Relaxed structures from a DFT study of SiCl3I adsorbed on Si-terminated tetragonal WSi2(112)

They can include metastable forms and reference structures, such as a clean host or a free molecule. Learned potentials proposed many of the starting structures, and made any amorphous part.

A slab (Cl3ISi61W24), relaxed in rev-vdW-DF2 with the first 48 atoms held:
89
Lattice="12.8777 0 0 -3.2607 9.6582 0 0 0 27.5" pbc="T T F"
Si 3.079 3.092 6
Si 9.518 3.092 6
Si -0.154 6.311 6
Si 6.285 6.311 6
Si 3.051 9.531 6
Si 9.49 9.531 6
Si 5.51 2.3 6.67
Si 11.949 2.3 6.67
Si 2.276 5.519 6.67
Si 8.715 5.519 6.67
Si -0.957 8.739 6.67
Si 5.482 8.739 6.67
W 1.479 1.485 7.322
W 7.918 1.485 7.322
W 4.685 4.705 7.322
W 11.124 4.705 7.322
W 1.451 7.924 7.322
W 7.89 7.924 7.322
Si 3.887 0.671 7.973
Si 10.326 0.671 7.973
Si 0.654 3.89 7.973
Si 7.093 3.89 7.973
Si 3.86 7.109 7.973
Si 10.299 7.109 7.973
Si 3.085 3.098 8.643
Si 9.524 3.098 8.643
Si -0.148 6.317 8.643
Si 6.29 6.317 8.643
Si 3.057 9.537 8.643
Si 9.496 9.537 8.643
W 5.493 2.283 9.294
W 11.932 2.283 9.294
W 2.26 5.503 9.294
W 8.699 5.503 9.294
W -0.973 8.722 9.294
W 5.465 8.722 9.294
Si 1.462 1.468 9.946
Si 7.901 1.468 9.946
Si 4.668 4.688 9.946
Si 11.107 4.688 9.946
Si 1.435 7.907 9.946
Si 7.874 7.907 9.946
Si 3.893 0.676 10.616
Si 10.332 0.676 10.616
Si 0.66 3.896 10.616
Si 7.099 3.896 10.616
Si 3.866 7.115 10.616
Si 10.304 7.115 10.616
W 3.078 3.09 11.269
W 9.516 3.089 11.27
W -0.157 6.31 11.269
W 6.283 6.309 11.272
W 3.051 9.528 11.271
W 9.488 9.529 11.27
Si 5.502 2.301 11.872
Si 11.945 2.298 11.888
Si 2.271 5.518 11.882
Si 8.712 5.519 11.881
Si -0.963 8.739 11.883
Si 5.478 8.736 11.883
Si 1.463 1.46 12.77
Si 7.908 1.454 12.757
Si 4.67 4.676 12.765
Si 11.109 4.676 12.764
Si 1.435 7.894 12.762
Si 7.876 7.895 12.765
W 3.918 0.703 13.171
W 10.356 0.703 13.179
W 0.682 3.925 13.168
W 7.125 3.923 13.175
W 3.89 7.141 13.18
W 10.328 7.143 13.179
Si 3.084 3.051 13.889
Si 9.527 3.055 13.886
Si -0.146 6.274 13.886
Si 6.292 6.271 13.889
Si 3.057 9.484 13.887
Si 9.499 9.499 13.887
Si -0.752 2.237 14.41
Si 5.717 2.207 14.36
Si 2.462 5.435 14.388
Si 8.9 5.445 14.389
Si -0.768 8.667 14.391
Si 5.676 8.658 14.391
I 1.747 2.265 17.289
Cl 4.772 4.343 17.405
Cl 5.207 1.062 17.729
Si 3.978 2.633 18.206
Cl 3.916 2.821 20.238

A slab (Cl3ISi61W24), relaxed in rev-vdW-DF2 with the first 48 atoms held:
89
Lattice="12.8777 0 0 -3.2607 9.6582 0 0 0 27.5" pbc="T T F"
Si 3.079 3.092 6
Si 9.518 3.092 6
Si -0.154 6.311 6
Si 6.285 6.311 6
Si 3.051 9.531 6
Si 9.49 9.531 6
Si 5.51 2.3 6.67
Si 11.949 2.3 6.67
Si 2.276 5.519 6.67
Si 8.715 5.519 6.67
Si -0.957 8.739 6.67
Si 5.482 8.739 6.67
W 1.479 1.485 7.322
W 7.918 1.485 7.322
W 4.685 4.705 7.322
W 11.124 4.705 7.322
W 1.451 7.924 7.322
W 7.89 7.924 7.322
Si 3.887 0.671 7.973
Si 10.326 0.671 7.973
Si 0.654 3.89 7.973
Si 7.093 3.89 7.973
Si 3.86 7.109 7.973
Si 10.299 7.109 7.973
Si 3.085 3.098 8.643
Si 9.524 3.098 8.643
Si -0.148 6.317 8.643
Si 6.29 6.317 8.643
Si 3.057 9.537 8.643
Si 9.496 9.537 8.643
W 5.493 2.283 9.294
W 11.932 2.283 9.294
W 2.26 5.503 9.294
W 8.699 5.503 9.294
W -0.973 8.722 9.294
W 5.465 8.722 9.294
Si 1.462 1.468 9.946
Si 7.901 1.468 9.946
Si 4.668 4.688 9.946
Si 11.107 4.688 9.946
Si 1.435 7.907 9.946
Si 7.874 7.907 9.946
Si 3.893 0.676 10.616
Si 10.332 0.676 10.616
Si 0.66 3.896 10.616
Si 7.099 3.896 10.616
Si 3.866 7.115 10.616
Si 10.304 7.115 10.616
W 3.078 3.089 11.273
W 9.516 3.09 11.27
W -0.158 6.309 11.27
W 6.284 6.309 11.27
W 3.049 9.529 11.27
W 9.488 9.528 11.27
Si 5.506 2.298 11.884
Si 11.943 2.299 11.882
Si 2.27 5.521 11.87
Si 8.71 5.518 11.883
Si -0.961 8.737 11.88
Si 5.479 8.739 11.88
Si 1.464 1.456 12.761
Si 7.903 1.457 12.763
Si 4.673 4.674 12.761
Si 11.109 4.676 12.764
Si 1.435 7.896 12.772
Si 7.876 7.895 12.765
W 3.918 0.703 13.179
W 10.355 0.703 13.178
W 0.683 3.922 13.174
W 7.123 3.922 13.179
W 3.892 7.143 13.167
W 10.328 7.143 13.179
Si 3.085 3.05 13.89
Si 9.527 3.055 13.885
Si -0.143 6.275 13.886
Si 6.291 6.275 13.886
Si 3.061 9.49 13.888
Si 9.497 9.495 13.886
Si -0.739 2.226 14.391
Si 5.697 2.224 14.396
Si 2.471 5.441 14.357
Si 8.902 5.443 14.392
Si -0.781 8.668 14.388
Si 5.661 8.665 14.387
I 1.637 8.201 17.262
Cl 4.911 6.5 17.56
Cl 2.191 4.601 17.772
Si 2.988 6.428 18.257
Cl 3.018 6.603 20.291

A slab (Cl3ISi61W24), relaxed in rev-vdW-DF2 with the first 48 atoms held:
89
Lattice="12.8777 0 0 -3.2607 9.6582 0 0 0 27.5" pbc="T T F"
Si 3.079 3.092 6
Si 9.518 3.092 6
Si -0.154 6.311 6
Si 6.285 6.311 6
Si 3.051 9.531 6
Si 9.49 9.531 6
Si 5.51 2.3 6.67
Si 11.949 2.3 6.67
Si 2.276 5.519 6.67
Si 8.715 5.519 6.67
Si -0.957 8.739 6.67
Si 5.482 8.739 6.67
W 1.479 1.485 7.322
W 7.918 1.485 7.322
W 4.685 4.705 7.322
W 11.124 4.705 7.322
W 1.451 7.924 7.322
W 7.89 7.924 7.322
Si 3.887 0.671 7.973
Si 10.326 0.671 7.973
Si 0.654 3.89 7.973
Si 7.093 3.89 7.973
Si 3.86 7.109 7.973
Si 10.299 7.109 7.973
Si 3.085 3.098 8.643
Si 9.524 3.098 8.643
Si -0.148 6.317 8.643
Si 6.29 6.317 8.643
Si 3.057 9.537 8.643
Si 9.496 9.537 8.643
W 5.493 2.283 9.294
W 11.932 2.283 9.294
W 2.26 5.503 9.294
W 8.699 5.503 9.294
W -0.973 8.722 9.294
W 5.465 8.722 9.294
Si 1.462 1.468 9.946
Si 7.901 1.468 9.946
Si 4.668 4.688 9.946
Si 11.107 4.688 9.946
Si 1.435 7.907 9.946
Si 7.874 7.907 9.946
Si 3.893 0.676 10.616
Si 10.332 0.676 10.616
Si 0.66 3.896 10.616
Si 7.099 3.896 10.616
Si 3.866 7.115 10.616
Si 10.304 7.115 10.616
W 3.077 3.09 11.271
W 9.516 3.09 11.271
W -0.158 6.309 11.269
W 6.284 6.308 11.273
W 3.049 9.53 11.271
W 9.488 9.528 11.271
Si 5.505 2.298 11.885
Si 11.944 2.299 11.881
Si 2.269 5.52 11.872
Si 8.711 5.517 11.883
Si -0.96 8.736 11.887
Si 5.476 8.741 11.869
Si 1.465 1.455 12.764
Si 7.902 1.457 12.763
Si 4.671 4.674 12.763
Si 11.11 4.676 12.764
Si 1.433 7.897 12.771
Si 7.88 7.892 12.757
W 3.917 0.704 13.175
W 10.356 0.703 13.177
W 0.683 3.923 13.177
W 7.123 3.921 13.181
W 3.891 7.143 13.168
W 10.328 7.143 13.18
Si 3.088 3.051 13.889
Si 9.526 3.052 13.886
Si -0.147 6.279 13.883
Si 6.291 6.266 13.891
Si 3.057 9.487 13.892
Si 9.498 9.493 13.886
Si -0.739 2.222 14.389
Si 5.703 2.213 14.396
Si 2.465 5.444 14.363
Si 8.912 5.436 14.391
Si 5.683 8.648 14.355
Si -0.781 8.673 14.408
I 1.626 8.114 17.228
Cl 4.475 5.748 17.52
Cl 5.15 8.987 17.787
Si 3.774 7.533 18.238
Cl 3.606 7.399 20.269

A slab (Cl3ISi61W24), relaxed in rev-vdW-DF2 with the first 48 atoms held:
89
Lattice="12.8777 0 0 -3.2607 9.6582 0 0 0 27.5" pbc="T T F"
Si 3.079 3.092 6
Si 9.518 3.092 6
Si -0.154 6.311 6
Si 6.285 6.311 6
Si 3.051 9.531 6
Si 9.49 9.531 6
Si 5.51 2.3 6.67
Si 11.949 2.3 6.67
Si 2.276 5.519 6.67
Si 8.715 5.519 6.67
Si -0.957 8.739 6.67
Si 5.482 8.739 6.67
W 1.479 1.485 7.322
W 7.918 1.485 7.322
W 4.685 4.705 7.322
W 11.124 4.705 7.322
W 1.451 7.924 7.322
W 7.89 7.924 7.322
Si 3.887 0.671 7.973
Si 10.326 0.671 7.973
Si 0.654 3.89 7.973
Si 7.093 3.89 7.973
Si 3.86 7.109 7.973
Si 10.299 7.109 7.973
Si 3.085 3.098 8.643
Si 9.524 3.098 8.643
Si -0.148 6.317 8.643
Si 6.29 6.317 8.643
Si 3.057 9.537 8.643
Si 9.496 9.537 8.643
W 5.493 2.283 9.294
W 11.932 2.283 9.294
W 2.26 5.503 9.294
W 8.699 5.503 9.294
W -0.973 8.722 9.294
W 5.465 8.722 9.294
Si 1.462 1.468 9.946
Si 7.901 1.468 9.946
Si 4.668 4.688 9.946
Si 11.107 4.688 9.946
Si 1.435 7.907 9.946
Si 7.874 7.907 9.946
Si 3.893 0.676 10.616
Si 10.332 0.676 10.616
Si 0.66 3.896 10.616
Si 7.099 3.896 10.616
Si 3.866 7.115 10.616
Si 10.304 7.115 10.616
W 3.077 3.088 11.271
W 9.516 3.09 11.27
W -0.157 6.31 11.272
W 6.283 6.308 11.271
W 3.049 9.53 11.27
W 9.488 9.528 11.271
Si 5.504 2.299 11.883
Si 11.942 2.299 11.882
Si 2.27 5.52 11.868
Si 8.711 5.518 11.883
Si -0.962 8.738 11.883
Si 5.479 8.739 11.88
Si 1.465 1.455 12.762
Si 7.905 1.456 12.761
Si 4.674 4.673 12.764
Si 11.109 4.675 12.764
Si 1.436 7.895 12.762
Si 7.877 7.894 12.762
W 3.919 0.703 13.181
W 10.356 0.703 13.178
W 0.684 3.923 13.175
W 7.124 3.924 13.179
W 3.891 7.145 13.168
W 10.328 7.143 13.179
Si 3.088 3.047 13.888
Si 9.528 3.053 13.886
Si -0.147 6.268 13.89
Si 6.289 6.271 13.889
Si 3.062 9.485 13.886
Si 9.499 9.49 13.887
Si -0.726 2.215 14.388
Si 5.72 2.202 14.393
Si 2.486 5.431 14.351
Si 8.91 5.438 14.393
Si -0.755 8.652 14.391
Si 5.679 8.653 14.385
I 5.063 4.799 17.215
Cl 3.534 8.141 17.604
Cl 1.491 5.521 17.735
Si 3.355 6.207 18.248
Cl 3.523 6.169 20.282

A slab (Cl3ISi61W24), relaxed in rev-vdW-DF2 with the first 48 atoms held:
89
Lattice="12.8777 0 0 -3.2607 9.6582 0 0 0 27.5" pbc="T T F"
Si 3.079 3.092 6
Si 9.518 3.092 6
Si -0.154 6.311 6
Si 6.285 6.311 6
Si 3.051 9.531 6
Si 9.49 9.531 6
Si 5.51 2.3 6.67
Si 11.949 2.3 6.67
Si 2.276 5.519 6.67
Si 8.715 5.519 6.67
Si -0.957 8.739 6.67
Si 5.482 8.739 6.67
W 1.479 1.485 7.322
W 7.918 1.485 7.322
W 4.685 4.705 7.322
W 11.124 4.705 7.322
W 1.451 7.924 7.322
W 7.89 7.924 7.322
Si 3.887 0.671 7.973
Si 10.326 0.671 7.973
Si 0.654 3.89 7.973
Si 7.093 3.89 7.973
Si 3.86 7.109 7.973
Si 10.299 7.109 7.973
Si 3.085 3.098 8.643
Si 9.524 3.098 8.643
Si -0.148 6.317 8.643
Si 6.29 6.317 8.643
Si 3.057 9.537 8.643
Si 9.496 9.537 8.643
W 5.493 2.283 9.294
W 11.932 2.283 9.294
W 2.26 5.503 9.294
W 8.699 5.503 9.294
W -0.973 8.722 9.294
W 5.465 8.722 9.294
Si 1.462 1.468 9.946
Si 7.901 1.468 9.946
Si 4.668 4.688 9.946
Si 11.107 4.688 9.946
Si 1.435 7.907 9.946
Si 7.874 7.907 9.946
Si 3.893 0.676 10.616
Si 10.332 0.676 10.616
Si 0.66 3.896 10.616
Si 7.099 3.896 10.616
Si 3.866 7.115 10.616
Si 10.304 7.115 10.616
W 3.077 3.09 11.273
W 9.515 3.09 11.27
W -0.155 6.309 11.271
W 6.283 6.31 11.271
W 3.05 9.528 11.27
W 9.488 9.528 11.267
Si 5.506 2.3 11.881
Si 11.943 2.298 11.878
Si 2.273 5.517 11.883
Si 8.71 5.519 11.883
Si -0.963 8.739 11.874
Si 5.478 8.738 11.884
Si 1.464 1.457 12.769
Si 7.902 1.457 12.765
Si 4.669 4.676 12.767
Si 11.107 4.675 12.761
Si 1.44 7.894 12.759
Si 7.876 7.897 12.768
W 3.92 0.704 13.172
W 10.356 0.705 13.175
W 0.684 3.923 13.177
W 7.122 3.923 13.179
W 3.889 7.142 13.178
W 10.329 7.142 13.172
Si 3.086 3.054 13.892
Si 9.524 3.057 13.886
Si -0.149 6.269 13.887
Si 6.294 6.277 13.887
Si 3.06 9.495 13.885
Si 9.501 9.495 13.879
Si -0.753 2.229 14.381
Si 5.687 2.229 14.39
Si 2.456 5.449 14.395
Si 8.903 5.449 14.393
Si -0.759 8.657 14.368
Si 5.66 8.673 14.395
Cl 8.345 8.605 17.205
I 1.462 1.392 17.441
Cl -1.479 7.39 17.725
Si -2.756 8.928 18.166
Cl 9.794 8.953 20.18
